Relaxed structures from a DFT study of these cases:
- the reaction Co(NMe3)* + NMe3(g) → Co(NMe3)2* at a top Co atom (originally bonded to 5 Cl) on CoCl2(10-14)
- the reaction Co(NMe3)2* + 2 Cl* → Co vacancy + CoCl2(NMe3)2(g) at a top Co atom (originally bonded to 5 Cl) on CoCl2(10-14)
- the reaction Co* + 2 Cl* → Co vacancy + CoCl2(g) at a top Co atom (originally bonded to 5 Cl) on CoCl2(10-14)
- the reaction Co* + 2 Cl* + 2 NMe3(g) → Co vacancy + CoCl2(NMe3)2(g) at a top Co atom (originally bonded to 5 Cl) on CoCl2(10-14)
- the etch reaction CoCl2(s) + 2 NMe3(g) → CoCl2(NMe3)2(g) of bulk CoCl2 (R-3m)
- a top Co atom (originally bonded to 5 Cl) carrying 1 NMe3 on CoCl2(10-14)
- a top Co atom (originally bonded to 5 Cl) carrying 2 NMe3 on CoCl2(10-14)

They can include metastable forms and reference structures, such as a clean host or a free molecule. Learned potentials proposed many of the starting structures, and made any amorphous part.

A slab (C6Cl48Co24H18N2, net moment 72 μB), relaxed in r2SCAN+rVV10 with the first 18 atoms held:
98
Lattice="12.6963 0 0 4.9352 11.6979 0 0 0 27.5" pbc="T T F"
Cl 12.586 0.162 6.004
Cl 2.826 2.115 6
Cl 5.766 4.064 6.002
Cl 8.706 6.013 6.003
Cl 11.646 7.96 6.004
Cl 14.584 9.909 6.005
Cl 7.898 0.851 6.411
Cl 10.836 2.801 6.411
Cl 13.774 4.753 6.413
Cl 4.016 6.702 6.414
Cl 6.955 8.65 6.414
Cl 9.894 10.598 6.411
Co 10.335 0.365 6.519
Co 13.272 2.317 6.518
Co 3.514 4.268 6.518
Co 6.454 6.216 6.52
Co 9.395 8.165 6.52
Co 12.332 10.114 6.519
Co 7.8 0.998 8.799
Cl 5.41 1.41 8.836
Co 10.737 2.96 8.818
Cl 8.35 3.36 8.836
Co 13.668 4.917 8.839
Co 3.896 6.882 8.83
Co 6.844 8.812 8.839
Co 9.786 10.753 8.818
Cl 10.204 0.576 8.855
Cl 13.132 2.527 8.86
Cl 3.37 4.489 8.854
Cl 11.291 5.317 8.906
Cl 6.305 6.437 8.855
Cl 14.205 7.264 8.876
Cl 9.254 8.377 8.861
Cl 4.473 9.23 8.875
Cl 12.19 10.318 8.855
Cl 7.4 11.158 8.906
Cl 7.719 1.122 11.233
Cl 5.868 3.91 11.231
Co 5.337 1.531 11.256
Cl 2.961 1.946 11.263
Cl 10.643 3.032 11.261
Co 8.265 3.476 11.256
Cl 13.606 5.028 11.291
Cl 8.808 5.826 11.263
Cl 3.841 6.966 11.27
Co 14.134 7.44 11.309
Cl 6.766 8.913 11.291
Co 4.338 9.365 11.308
Cl 14.712 9.717 11.278
Cl 9.757 10.866 11.261
Co 11.218 5.391 11.358
Co 7.36 11.255 11.357
Cl 11.742 7.73 11.565
Cl 5.002 11.681 11.565
H 12.893 10.212 13.115
H 14.965 11.586 13.116
Co 2.805 2.161 13.581
Co 5.716 4.141 13.556
Co 8.669 6.053 13.582
Cl 5.269 1.724 13.696
Cl 8.115 3.614 13.697
Cl 11.013 5.309 13.806
Cl 14.053 7.454 13.792
Cl 4.358 9.444 13.792
Cl 7.515 11.411 13.806
H 9.07 1.117 13.964
Cl 13.264 2.34 14.015
Cl 9.375 8.183 14.015
H 12.133 11.572 13.966
C 9.729 0.255 14.095
Cl 3.477 4.326 14.106
Cl 6.414 6.277 14.104
C 12.672 10.63 14.096
Co 0.272 0.009 14.159
Co 11.639 7.55 14.159
H 10.59 0.569 14.685
H 12.049 9.958 14.685
N 13.935 10.89 14.833
Co 15.08 9.165 14.982
H 8.043 0.634 16.046
H 2.88 6.266 15.962
H 4.858 7.576 15.962
C 13.58 11.425 16.17
Cl 11.912 8.004 16.327
Cl 17.377 11.628 16.327
N 15.7 8.227 16.735
H 12.997 10.681 16.71
H 14.492 11.673 16.71
H 14.101 6.841 16.771
C 15.187 6.837 16.802
C 4.484 8.157 16.801
H 4.904 9.159 16.771
H 2.833 6.378 17.735
H 4.773 7.663 17.735
H 14.119 8.992 17.897
C 15.207 8.972 17.914
H 15.613 9.982 17.897
H 15.54 8.469 18.829

A slab (C6Cl48Co24H18N2, net moment 72 μB), relaxed in r2SCAN+rVV10 with the first 18 atoms held:
98
Lattice="12.6963 0 0 4.9352 11.6979 0 0 0 27.5" pbc="T T F"
Cl 12.586 0.162 6.004
Cl 2.826 2.115 6
Cl 5.766 4.064 6.002
Cl 8.706 6.013 6.003
Cl 11.646 7.96 6.004
Cl 14.584 9.909 6.005
Cl 7.898 0.851 6.411
Cl 10.836 2.801 6.411
Cl 13.774 4.753 6.413
Cl 4.016 6.702 6.414
Cl 6.955 8.65 6.414
Cl 9.894 10.598 6.411
Co 10.335 0.365 6.519
Co 13.272 2.317 6.518
Co 3.514 4.268 6.518
Co 6.454 6.216 6.52
Co 9.395 8.165 6.52
Co 12.332 10.114 6.519
Co 7.8 0.998 8.8
Cl 5.41 1.41 8.837
Co 10.737 2.961 8.817
Cl 8.35 3.36 8.835
Co 13.668 4.92 8.838
Co 3.895 6.884 8.83
Co 6.844 8.812 8.839
Co 9.786 10.753 8.818
Cl 10.204 0.576 8.855
Cl 13.133 2.528 8.86
Cl 3.369 4.491 8.854
Cl 11.291 5.318 8.904
Cl 6.305 6.437 8.855
Cl 14.205 7.266 8.877
Cl 9.254 8.378 8.861
Cl 4.472 9.231 8.872
Cl 12.19 10.318 8.855
Cl 7.399 11.158 8.904
Cl 7.719 1.124 11.235
Cl 5.869 3.911 11.23
Co 5.337 1.532 11.256
Cl 2.96 1.947 11.263
Cl 10.645 3.034 11.26
Co 8.268 3.475 11.256
Cl 13.606 5.029 11.291
Cl 8.809 5.825 11.263
Cl 3.839 6.972 11.272
Co 14.132 7.443 11.311
Cl 6.765 8.913 11.292
Co 4.337 9.372 11.302
Cl 14.71 9.719 11.281
Cl 9.753 10.868 11.263
Co 11.219 5.395 11.354
Co 7.355 11.256 11.353
Cl 11.741 7.732 11.563
Cl 5.002 11.68 11.555
H 12.892 10.217 13.118
H 14.969 11.588 13.123
Co 2.794 2.158 13.58
Co 5.701 4.137 13.554
Co 8.661 6.038 13.582
Cl 5.265 1.728 13.699
Cl 8.113 3.614 13.699
Cl 11.017 5.308 13.803
Cl 14.042 7.46 13.798
Cl 4.353 9.458 13.796
Cl 7.515 11.412 13.809
H 9.079 1.12 13.977
Cl 13.249 2.331 14.007
Cl 9.365 8.175 14.008
H 12.135 11.578 13.971
C 9.733 0.254 14.104
Cl 3.46 4.323 14.099
Cl 6.402 6.272 14.097
C 12.671 10.635 14.099
Co 0.278 0.007 14.185
Co 11.621 7.551 14.168
H 10.595 0.561 14.696
H 12.046 9.963 14.687
N 13.934 10.89 14.837
Co 15.076 9.163 14.984
H 2.873 6.258 15.959
H 4.854 7.567 15.955
H 8.048 0.633 16.055
C 13.581 11.421 16.176
Cl 11.908 8.002 16.334
Cl 17.393 11.628 16.352
N 15.698 8.219 16.734
H 12.995 10.677 16.713
H 14.494 11.663 16.717
H 14.095 6.838 16.768
C 15.181 6.83 16.799
C 4.482 8.146 16.797
H 4.904 9.148 16.769
H 2.826 6.37 17.733
H 4.773 7.648 17.729
H 14.121 8.985 17.9
C 15.209 8.963 17.915
H 15.618 9.972 17.899
H 15.543 8.458 18.828

A slab (C6Cl48Co24H18N2, net moment 72 μB), relaxed in r2SCAN+rVV10 with the first 18 atoms held:
98
Lattice="12.6963 0 0 4.9352 11.6979 0 0 0 27.5" pbc="T T F"
Cl 12.586 0.162 6.004
Cl 2.826 2.115 6
Cl 5.766 4.064 6.002
Cl 8.706 6.013 6.003
Cl 11.646 7.96 6.004
Cl 14.584 9.909 6.005
Cl 7.898 0.851 6.411
Cl 10.836 2.801 6.411
Cl 13.774 4.753 6.413
Cl 4.016 6.702 6.414
Cl 6.955 8.65 6.414
Cl 9.894 10.598 6.411
Co 10.335 0.365 6.519
Co 13.272 2.317 6.518
Co 3.514 4.268 6.518
Co 6.454 6.216 6.52
Co 9.395 8.165 6.52
Co 12.332 10.114 6.519
Co 7.804 0.991 8.814
Co 10.733 2.953 8.811
Cl 8.341 3.358 8.845
Co 13.667 4.923 8.824
Co 6.838 8.821 8.83
Co 9.789 10.757 8.813
Cl 10.202 0.568 8.859
Cl 5.413 1.414 8.859
Cl 13.13 2.524 8.854
Cl 3.373 4.47 8.852
Cl 11.275 5.316 8.872
Cl 6.321 6.43 8.854
Co 3.912 6.86 8.856
Cl 14.238 7.262 8.919
Cl 9.255 8.383 8.853
Cl 4.465 9.206 8.933
Cl 12.196 10.319 8.857
Cl 7.402 11.178 8.893
Cl 10.643 3.043 11.248
Cl 13.579 4.988 11.25
Cl 7.731 1.109 11.257
Co 5.353 1.515 11.278
Cl 2.955 1.951 11.328
Co 8.267 3.469 11.255
Cl 5.864 3.902 11.28
Co 11.212 5.392 11.306
Cl 8.797 5.849 11.299
Cl 3.876 6.901 11.301
Cl 6.818 8.923 11.259
Cl 9.749 10.862 11.259
Co 7.357 11.259 11.331
Co 14.184 7.389 11.395
Cl 11.726 7.776 11.378
Co 4.364 9.303 11.404
Cl 0.04 0.014 11.494
Cl 14.741 9.66 11.461
Co 5.764 4.129 13.604
Co 8.749 6.06 13.629
Cl 5.287 1.666 13.711
Co 2.835 2.115 13.656
Cl 8.168 3.598 13.68
Cl 11.07 5.413 13.741
Co 11.778 7.884 13.701
Cl 13.975 7.161 13.791
Cl 4.603 9.362 13.772
Cl 7.457 11.371 13.797
Co 5.037 11.63 13.873
Cl 6.51 6.237 14.243
Cl 13.318 2.203 14.288
Cl 3.544 4.258 14.261
Cl 9.541 8.143 14.308
Cl 12.41 10.034 14.533
H 7.423 1.001 15.139
Cl 10.998 0.109 15.534
H 15.62 7.942 15.589
H 8.881 1.824 15.727
C 7.916 1.417 16.014
Co 14.085 10.564 15.965
H 13.351 7.531 16.263
H 7.29 2.218 16.426
C 15.823 8.29 16.598
H 3.947 9.004 16.567
H 11.165 11.199 16.66
N 8.117 0.359 17.03
H 3.397 7.438 17.232
C 13.518 7.973 17.243
N 14.618 8.954 17.15
C 11.737 11.585 17.502
H 12.606 8.468 17.579
H 9.855 1.242 17.818
H 6.251 0.713 17.967
H 13.784 7.179 17.951
C 8.86 0.955 18.155
H 11.874 10.793 18.241
H 15.692 10.228 18.439
H 8.331 1.844 18.517
C 14.939 9.442 18.502
H 8.942 0.244 18.974
H 14.038 9.829 18.976
H 15.331 8.621 19.113

A molecule (C6Cl2CoH18N2, net moment 3 μB), relaxed in r2SCAN+rVV10:
29
C6Cl2CoH18N2
Co -0.842 0.074 0.661
Cl -2.81 -0.462 -0.19
Cl -0.412 0.747 2.722
N 0.228 -1.702 0.519
C -0.459 -2.612 1.457
C 1.628 -1.535 0.941
C 0.174 -2.269 -0.838
H 0.032 -3.593 1.461
H -0.427 -2.18 2.456
H -1.497 -2.722 1.147
H 2.141 -2.504 0.963
H 2.144 -0.883 0.237
H 1.65 -1.082 1.93
H 0.651 -3.257 -0.861
H 0.701 -1.611 -1.528
H -0.866 -2.352 -1.147
N -0.265 1.705 -0.491
C -0.377 1.428 -1.932
C -1.226 2.764 -0.121
C 1.099 2.15 -0.167
H -1.381 1.069 -2.148
H 0.345 0.661 -2.212
H -0.171 2.335 -2.515
H -2.234 2.422 -0.351
H -1.009 3.683 -0.68
H -1.146 2.955 0.948
H 1.175 2.313 0.907
H 1.34 3.077 -0.702
H 1.813 1.381 -0.463

A molecule (C6Cl2CoH18N2, net moment 3 μB), relaxed in r2SCAN+rVV10:
29
C6Cl2CoH18N2
Co -0.484 0.043 -0.952
Cl 0.388 1.427 -2.438
Cl -2.245 -1.266 -1.217
N -1.076 1.317 0.581
C 0.008 2.22 0.997
C -1.59 0.575 1.744
C -2.171 2.11 -0.015
H 0.807 1.64 1.458
H -0.36 2.953 1.726
H 0.399 2.733 0.121
H -2 1.266 2.491
H -0.778 0.01 2.201
H -2.364 -0.114 1.413
H -2.562 2.825 0.719
H -2.965 1.435 -0.33
H -1.788 2.644 -0.882
N 1.057 -1.314 -0.62
C 1.188 -2.029 -1.907
C 0.722 -2.278 0.439
C 2.327 -0.64 -0.307
H 0.242 -2.515 -2.138
H 1.985 -2.779 -1.843
H 1.422 -1.308 -2.689
H 1.498 -3.05 0.517
H -0.237 -2.739 0.211
H 0.65 -1.758 1.394
H 3.145 -1.369 -0.247
H 2.241 -0.132 0.653
H 2.541 0.094 -1.082
